Relaxed point defects in In2SiO5 (P-1)

Each is one defect in a periodic cell, named by the atoms that it adds and removes. Nearby atoms may have rearranged, and its site needn't be the most stable one. Unless it was free, the lattice is the bulk crystal's, which may come from another functional.

In in place of one O atom (In25O59Si12, charge +5), loosely relaxed in r2SCAN+rVV10:
96
Lattice="1.1067 -8.7053 6.1305 4.1361 7.8318 6.1485 -8.8542 -0.4517 6.1456" pbc="T T T"
O -0.849 -1.154 2.013
O -2.696 0.478 3.003
O -0.204 0.708 4.273
Si 1.336 0.147 4.472
O 2.26 1.479 4.714
O -3.899 -2.493 4.764
Si -2.368 -3.094 4.956
O -2.843 2.135 4.995
In -2.15 0.1 5.075
Si 2.985 5.11 5.076
O -1.434 -1.806 5.368
O -6.413 -0.767 5.685
In 1.858 -2.903 5.813
O 1.288 -0.837 5.777
O -0.176 3.398 5.987
O -2.377 -4.178 6.174
In -2.028 -6.308 6.297
In -4.667 1.845 6.347
O 2.961 4.155 6.375
O -3.684 -0.022 6.566
In -2.262 3.329 6.566
O -0.907 1.025 6.914
O 1.249 -7.251 7.224
Si 0.109 2.286 7.218
O -7.32 -2.989 7.322
In -7.857 -0.948 7.279
In -0.239 -0.938 7.285
O 0.27 -3.037 7.389
O 1.595 1.77 7.488
O -4.561 -2.371 7.618
O -6.257 1.727 7.622
O 0.789 6.043 7.841
Si -3.667 -1.018 7.862
Si 1.815 7.309 7.903
In -1.739 -3.582 8.07
O -2.137 -1.551 8.133
O -1.293 -5.642 8.223
O -3.481 2.585 8.199
In 3.826 4.635 8.397
O -0.565 3.054 8.525
O -5.76 -5.284 8.605
O 1.705 -5.144 8.631
In -4.029 4.677 8.626
In 1.74 -3.008 8.92
In -5.986 -3.077 9.005
In 0.231 -6.62 9.12
O 3.344 -0.304 9.07
In -0.689 5.233 9.081
O -4.232 -0.233 9.165
O 0.579 -1.197 9.253
O -7 -1.05 9.266
In -3.032 -6.344 9.36
In -5.228 1.704 9.437
In 2.472 1.811 9.382
O 2.212 4.01 9.711
O -2.924 -4.209 9.776
O -5.507 3.868 9.831
In -7.349 -5.936 9.974
O -7.724 -3.833 10.055
In -1.985 2.361 10.061
O -2.429 4.47 10.063
O -1.426 0.328 10.194
Si -5.37 -8.572 10.453
Si 0.052 -0.297 10.505
O -4.434 -7.22 10.641
O 1.033 0.995 10.69
O 2.553 -3.003 10.831
O -5.066 -3.136 10.889
In 4.223 -0.414 10.981
O -3.846 1.747 11.026
In -3.3 -0.314 11.087
O 3.766 1.65 11.065
Si -3.508 -3.524 11.156
O -4.952 5.988 11.439
O -2.617 -2.21 11.516
O 0.045 -1.29 11.816
In -1.62 4.951 12.025
O -6.604 -5.477 12.067
O -1.252 2.842 12.059
In 1.021 -3.121 12.171
O -3.305 -4.603 12.406
O -4.796 -0.502 12.638
In -5.361 1.589 12.56
O 2.831 -0.534 12.656
O -2.16 0.513 12.998
Si -1.232 1.82 13.332
Si -6.635 -6.361 13.404
O -0.793 -3.447 13.385
In -1.507 -1.398 13.356
O 0.309 1.247 13.598
O -5.731 -2.872 13.657
Si -4.856 -1.492 13.917
O -3.35 -2.072 14.295
O -4.648 2.066 14.478
O -0.632 -1.516 15.303
O -2.735 -0.144 16.396

In in place of one O atom (In25O59Si12, charge -1), loosely relaxed in r2SCAN+rVV10:
96
Lattice="1.1067 -8.7053 6.1305 4.1361 7.8318 6.1485 -8.8542 -0.4517 6.1456" pbc="T T T"
O -0.866 -1.175 2.028
O -2.989 0.169 3.095
O 1.057 -3.413 3.943
O -0.258 0.731 4.094
Si 1.243 0.153 4.427
O -3.931 -2.646 4.741
O 2.201 1.475 4.656
O -2.711 2.128 4.939
In -2.109 0.086 5.044
Si -2.401 -3.167 5.052
O -1.476 -1.854 5.373
O 1.178 -0.824 5.726
O -6.254 -0.749 5.795
In 0.682 5.089 5.804
In 1.767 -2.931 5.9
O -0.054 3.032 5.872
O 2.912 4.305 6.206
O -2.351 -4.179 6.336
In -1.97 -6.312 6.394
In -4.296 1.969 6.406
O -3.634 -0.077 6.575
O 1.339 -7.392 6.864
O -0.995 0.836 6.956
Si -0.062 2.14 7.219
In -0.303 -1.059 7.324
In -7.803 -0.967 7.322
O -7.348 -3.058 7.365
O 0.286 -3.068 7.415
O -6.173 1.68 7.499
O 1.498 1.695 7.507
O -4.662 -2.357 7.619
O 0.871 5.872 7.748
Si -3.693 -1.058 7.875
Si 1.764 7.249 7.953
O -2.208 -1.669 8.175
O -1.237 -5.846 8.332
O -3.521 2.479 8.302
O 4.095 2.554 8.29
In -1.627 -3.721 8.371
In 3.778 4.639 8.461
O 1.777 -5.375 8.596
O -5.91 -5.323 8.589
O -0.527 2.963 8.557
In -6.03 -3.155 9.01
In -0.682 5.151 8.954
O 3.48 -0.147 9.084
In 1.698 -3.073 9.152
O -4.25 -0.26 9.182
O -7.013 -1.093 9.283
O 0.578 -1.005 9.252
In -2.97 -6.548 9.38
In -5.266 1.742 9.385
In 2.396 1.739 9.397
O -3.401 -4.399 9.715
O -5.279 3.947 9.773
O 2.218 3.923 9.818
In -7.43 -5.98 10.016
In 0.257 -5.953 9.954
In -2.093 2.382 9.991
O -2.406 4.469 10.037
O -1.516 0.382 10.178
Si -0.028 -0.208 10.532
Si -5.265 -8.534 10.595
O 3.248 -2.355 10.745
O -4.356 -7.183 10.797
O 0.969 1.059 10.814
O -5.273 -3.058 10.942
Si -3.776 -3.651 11.124
In 4.313 -0.466 11.082
In -3.345 -0.319 11.136
O 3.734 1.617 11.068
O -3.941 1.735 11.072
Si -5.469 4.858 11.105
In -0.829 -3.37 11.203
O -2.813 -2.328 11.354
O -4.407 6.01 11.51
O -0.199 -1.216 11.796
In -1.671 4.952 11.981
O -6.663 -5.501 12.065
O -1.316 2.82 12.067
O -3.584 -4.61 12.421
In -5.505 1.597 12.534
O -4.877 -0.496 12.628
O 2.814 -0.529 12.755
O -2.233 0.506 13.014
Si -6.617 -6.519 13.332
Si -1.29 1.812 13.34
O -1.002 -3.376 13.448
In -1.425 -1.292 13.592
O 0.234 1.216 13.632
O -5.875 -2.76 13.754
Si -4.891 -1.463 13.946
O -3.383 -2.058 14.227
In -2.769 -4.094 14.43
O -0.511 -1.491 15.45
O -2.635 -0.162 16.378

In in place of one O atom (In25O59Si12, charge -3), loosely relaxed in r2SCAN+rVV10:
96
Lattice="1.1067 -8.7053 6.1305 4.1361 7.8318 6.1485 -8.8542 -0.4517 6.1456" pbc="T T T"
O -0.872 -1.152 2.007
O -2.967 0.212 3.13
O -0.203 0.572 4.07
Si 1.29 0.07 4.44
O -3.929 -2.627 4.694
O 2.18 1.45 4.662
Si -2.387 -3.1 5.043
O -2.861 2.189 5.036
In -2.038 0.223 5.055
O -1.484 -1.774 5.353
O -6.27 -0.826 5.662
O 1.248 -0.855 5.766
In 1.819 -2.971 5.897
O -0.103 3.416 6.22
O -2.364 -4.092 6.328
In -2.06 -6.224 6.356
In -4.375 1.908 6.405
O 3.048 4.262 6.36
O -3.601 -0.094 6.542
O -0.925 0.93 6.922
O 1.351 -7.286 6.996
O 0.297 -3.099 7.327
In -0.303 -1.052 7.287
In -7.742 -0.928 7.316
Si -0.043 2.259 7.311
O -7.286 -3.029 7.383
O -6.117 1.29 7.365
O 1.511 1.749 7.523
O -4.636 -2.352 7.602
O 0.783 5.987 7.704
Si -3.672 -1.047 7.855
Si 1.762 7.293 7.974
O -1.362 -5.837 8.24
O -2.185 -1.622 8.166
O -3.628 2.491 8.326
O 4.117 2.535 8.317
O 2.522 -5.175 8.377
In 3.827 4.661 8.446
In -1.559 -3.69 8.53
O -5.952 -5.369 8.56
O -0.513 2.88 8.763
In -0.691 5.099 8.923
In -5.938 -3.209 9.024
In 1.615 -3.167 9.095
O -4.261 -0.239 9.141
O 3.455 -0.157 9.136
O 0.568 -0.905 9.198
O -6.941 -1.14 9.288
In -2.992 -6.521 9.353
In -5.398 1.818 9.354
In 2.401 1.778 9.405
In 0.673 -6.027 9.541
O -3.54 -4.363 9.766
O 2.261 3.986 9.813
O -5.275 3.985 9.927
In -7.441 -6.018 9.967
In -2.176 2.354 10.028
O -7.745 -3.875 10.077
O -2.427 4.459 10.058
O -1.557 0.353 10.246
Si -5.297 -8.603 10.466
Si -0.031 -0.174 10.508
O -4.384 -7.264 10.696
O 0.942 1.13 10.771
O 3.172 -2.396 10.898
O -5.247 -2.925 10.99
O -4.012 1.701 11.044
In 4.259 -0.452 11.131
In -3.446 -0.349 11.1
O 3.734 1.641 11.087
Si -3.765 -3.585 11.193
In -0.907 -4.462 11.301
Si -5.536 4.851 11.276
O -2.792 -2.282 11.47
O -4.494 6.06 11.607
In 1.308 -2.979 11.814
O 0 -1.113 11.837
O -6.484 -5.568 11.887
In -1.63 4.924 11.979
O -1.38 2.779 12.071
O -3.626 -4.598 12.467
In -5.522 1.629 12.55
O -4.908 -0.471 12.688
O 2.813 -0.462 12.785
O -2.258 0.429 13.01
Si -6.389 -6.533 13.183
In -1.494 -1.478 13.336
Si -1.333 1.741 13.325
O -1.036 -3.544 13.462
O 0.192 1.218 13.612
O -5.896 -2.756 13.793
Si -4.923 -1.463 13.986
O -3.416 -2.066 14.262
In -2.832 -4.085 14.524
O -0.61 -1.537 15.286
O -2.688 -0.206 16.4

In in place of one O atom (In25O59Si12, charge +2, atomic moments summing to 0.7 μB), loosely relaxed in r2SCAN+rVV10:
96
Lattice="1.1067 -8.7053 6.1305 4.1361 7.8318 6.1485 -8.8542 -0.4517 6.1456" pbc="T T T"
O -0.883 -1.199 2.016
O -2.956 0.23 3.072
O 1.076 -3.405 3.933
O -0.259 0.714 4.115
Si 1.251 0.145 4.432
O -3.934 -2.625 4.724
O 2.201 1.473 4.67
O -2.711 2.145 4.943
Si -2.402 -3.153 5.004
In -2.135 0.08 5.048
O -1.481 -1.852 5.385
O 1.193 -0.837 5.737
O -6.333 -0.771 5.786
In 1.79 -2.907 5.866
O -0.097 3.05 5.881
In 0.739 4.949 6
O 2.881 4.265 6.203
O -2.355 -4.203 6.26
In -1.957 -6.326 6.39
In -4.318 1.963 6.421
O -3.652 -0.081 6.579
O 1.31 -7.306 7.017
O -0.997 0.837 6.957
Si -0.074 2.137 7.243
O -7.369 -3.02 7.327
In -0.303 -1.045 7.313
In -7.85 -0.928 7.322
O 0.27 -3.068 7.442
O 1.494 1.712 7.51
O -4.628 -2.385 7.611
O -6.197 1.766 7.559
O 0.819 5.92 7.792
Si -3.688 -1.064 7.878
Si 1.769 7.267 7.946
In -1.726 -3.711 8.23
O -2.19 -1.667 8.186
O -1.224 -5.774 8.333
O -3.501 2.461 8.304
In 3.811 4.628 8.44
O -5.877 -5.307 8.599
O -0.536 2.988 8.56
O 1.753 -5.201 8.69
In -6.039 -3.119 8.987
In -0.721 5.164 8.977
In 1.678 -2.998 9.054
O 3.454 -0.224 9.1
O -4.239 -0.288 9.198
O -7.017 -1.089 9.276
O 0.576 -1.082 9.272
In -2.976 -6.54 9.39
In -5.234 1.705 9.401
In 2.411 1.765 9.39
O -3.249 -4.374 9.729
O -5.273 3.926 9.744
O 2.222 3.953 9.767
In 0.221 -6.021 9.944
In -7.398 -5.958 10.031
In -2.086 2.382 10.008
O -2.43 4.481 10.031
O -1.481 0.377 10.183
Si 0.001 -0.22 10.539
Si -5.287 -8.533 10.597
O 2.981 -2.628 10.688
O -4.359 -7.196 10.808
O 1.012 1.03 10.794
O -5.221 -3.072 10.904
Si -3.727 -3.647 11.119
In 4.282 -0.425 11.063
In -3.308 -0.33 11.134
O 3.743 1.633 11.059
O -3.925 1.716 11.086
Si -5.558 4.798 11.063
In -0.748 -3.28 11.161
O -2.72 -2.347 11.355
O -4.636 6.053 11.485
O -0.151 -1.236 11.806
In -1.659 4.954 11.986
O -6.699 -5.452 12.123
O -1.317 2.829 12.064
O -3.543 -4.612 12.408
In -5.485 1.544 12.545
O -4.831 -0.531 12.637
O 2.826 -0.55 12.713
O -2.192 0.501 13.019
Si -1.268 1.825 13.343
Si -6.638 -6.428 13.421
O -0.956 -3.388 13.37
In -1.419 -1.302 13.587
O 0.269 1.251 13.631
O -5.843 -2.797 13.724
Si -4.858 -1.498 13.949
O -3.353 -2.097 14.239
In -2.746 -4.128 14.405
O -4.74 2.085 14.434
O -0.536 -1.494 15.449
O -2.654 -0.139 16.407

In in place of one O atom (In25O59Si12, charge +4, atomic moments summing to 0.6 μB), loosely relaxed in r2SCAN+rVV10:
96
Lattice="1.1067 -8.7053 6.1305 4.1361 7.8318 6.1485 -8.8542 -0.4517 6.1456" pbc="T T T"
O -0.901 -1.189 1.988
O -2.763 0.409 2.994
O -0.213 0.682 4.25
Si 1.332 0.134 4.465
O -3.893 -2.501 4.741
O 2.251 1.472 4.7
Si -2.366 -3.102 4.969
In -2.154 0.075 5.046
O -2.82 2.119 4.965
Si 3.074 5.148 5.096
O -1.43 -1.816 5.373
O -6.383 -0.752 5.711
O 1.281 -0.848 5.767
In 1.853 -2.92 5.852
O -0.156 3.334 5.994
O -2.37 -4.167 6.202
In -2.022 -6.297 6.299
In -4.639 1.831 6.35
O 3.013 4.155 6.368
In -2.245 3.348 6.51
O -3.667 -0.038 6.561
O -0.915 0.999 6.922
Si 0.104 2.254 7.234
O 1.261 -7.257 7.265
O -7.314 -2.999 7.335
In -7.882 -0.962 7.276
In -0.245 -0.946 7.287
O 0.26 -3.034 7.405
O 1.597 1.743 7.493
O -4.572 -2.369 7.623
O -6.231 1.718 7.619
O 0.714 6.044 7.681
Si -3.667 -1.025 7.867
Si 1.764 7.283 7.862
In -1.713 -3.595 8.121
O -2.145 -1.566 8.148
O -1.288 -5.669 8.234
O -3.457 2.584 8.176
In 3.832 4.625 8.404
O -0.545 3.038 8.541
O -5.777 -5.291 8.618
O 1.759 -5.151 8.642
In -3.982 4.686 8.597
In -5.994 -3.087 9.017
In 1.657 -3.013 9.032
In -0.651 5.227 9.026
O 3.364 -0.266 9.063
In 0.259 -6.554 9.184
O 0.593 -1.085 9.239
O -4.236 -0.225 9.16
In -3.032 -6.387 9.35
O -7.01 -1.066 9.26
In -5.221 1.728 9.443
In 2.473 1.806 9.384
O 2.217 4.003 9.723
O -2.976 -4.238 9.756
O -5.432 3.886 9.854
In -7.36 -5.953 9.99
O -7.727 -3.844 10.078
In -1.993 2.382 10.06
O -2.397 4.482 10.059
O -1.458 0.36 10.187
Si -5.368 -8.579 10.467
Si 0.032 -0.23 10.505
O -4.433 -7.222 10.652
O 0.997 1.078 10.698
O -5.08 -3.132 10.908
O 2.726 -2.818 10.865
In 4.203 -0.459 10.971
O -3.851 1.741 11.035
Si -3.52 -3.536 11.143
In -3.31 -0.32 11.088
O 3.768 1.633 11.064
O -2.622 -2.221 11.489
O -4.817 6.003 11.473
O 0.028 -1.186 11.835
In 0.933 -3.132 11.947
In -1.617 4.967 12.019
O -6.604 -5.496 12.074
O -1.273 2.852 12.074
O -3.311 -4.62 12.385
O -4.822 -0.522 12.626
In -5.372 1.581 12.56
O 2.852 -0.493 12.658
O -2.18 0.518 13.012
Si -1.248 1.824 13.34
Si -6.615 -6.379 13.414
O -0.859 -3.457 13.414
In -1.5 -1.391 13.357
O 0.298 1.261 13.594
O -5.8 -2.866 13.722
Si -4.886 -1.505 13.917
O -3.371 -2.076 14.27
O -4.648 2.062 14.478
O -0.639 -1.52 15.312
O -2.736 -0.16 16.414

In in place of one Si atom (In25O60Si11, charge -1), loosely relaxed in r2SCAN+rVV10:
96
Lattice="1.1067 -8.7053 6.1305 4.1361 7.8318 6.1485 -8.8542 -0.4517 6.1456" pbc="T T T"
O -0.987 -1.235 2.027
O -3.021 0.171 3.037
O 1.046 -3.277 3.836
O -0.249 0.791 4.112
Si 1.244 0.187 4.406
O 2.233 1.457 4.694
O -3.896 -2.613 4.775
In -2.114 0.083 4.967
O -2.698 2.122 4.962
Si 2.971 5.131 5.047
Si -2.358 -3.148 5.061
O -1.444 -1.822 5.375
O -6.42 -0.84 5.666
O 1.2 -0.788 5.716
In 1.85 -2.809 5.795
O -0.105 3.275 6.004
O -2.303 -4.15 6.346
O 3.017 4.117 6.328
In -1.939 -6.283 6.422
In -4.259 1.963 6.452
O -3.561 -0.105 6.57
O 1.065 -7.583 6.844
O -0.932 0.92 6.933
O -7.34 -3.026 7.312
O 0.313 -3.044 7.337
In -7.889 -1.007 7.29
In -0.29 -1.003 7.297
Si -0.036 2.247 7.262
O -5.975 1.413 7.541
O 1.512 1.733 7.528
O -4.617 -2.364 7.603
O 0.702 5.89 7.645
Si -3.638 -1.073 7.873
Si 1.665 7.21 7.867
O -2.146 -1.687 8.193
O -1.171 -5.782 8.356
In -1.561 -3.688 8.419
O -3.465 2.496 8.366
In -3.874 4.582 8.405
In 3.751 4.611 8.372
O -5.846 -5.253 8.566
O -0.487 2.978 8.658
O 1.891 -5.166 8.999
In -6.007 -3.077 9.007
In 1.628 -3.046 9.049
In -0.677 5.181 9.037
O 0.615 -1.034 9.237
O -4.184 -0.302 9.192
O 3.425 -0.264 9.192
O -7.041 -1.058 9.254
In -2.931 -6.511 9.409
In -5.256 1.75 9.414
In 2.398 1.762 9.425
O -3.125 -4.324 9.82
O -5.41 3.936 9.809
O 2.227 3.948 9.816
In -7.404 -5.89 9.942
In -2.056 2.344 10.03
In 0.255 -5.865 10.108
O -0.174 -3.743 10.119
O -2.41 4.457 10.08
O -1.455 0.331 10.241
Si -5.293 -8.535 10.522
Si 0.041 -0.26 10.554
O -4.296 -7.26 10.795
O 1.008 1.04 10.816
O 2.544 -3.004 10.941
O -5.074 -2.925 10.88
In -3.34 -0.369 11.123
In 4.311 -0.363 11.14
O -3.906 1.673 11.084
O 3.749 1.712 11.084
Si -3.584 -3.57 11.208
O -2.645 -2.262 11.543
O -4.95 5.978 11.48
O -6.476 -5.244 11.707
O -0.002 -1.246 11.848
In 0.664 -3.301 12.016
In -1.643 4.935 11.998
O -1.282 2.809 12.06
O -3.548 -4.587 12.485
In -5.473 1.549 12.565
O -4.812 -0.507 12.738
O 2.689 -0.549 12.676
O -2.137 0.488 13.052
In -6.676 -6.393 13.31
Si -1.228 1.816 13.35
In -1.5 -1.43 13.428
O -0.914 -3.461 13.49
O -5.853 -2.782 13.749
O 0.315 1.313 13.66
Si -4.866 -1.503 14.027
O -3.373 -2.111 14.333
O -4.728 2.044 14.482
O -0.59 -1.483 15.355
O -2.645 -0.083 16.382
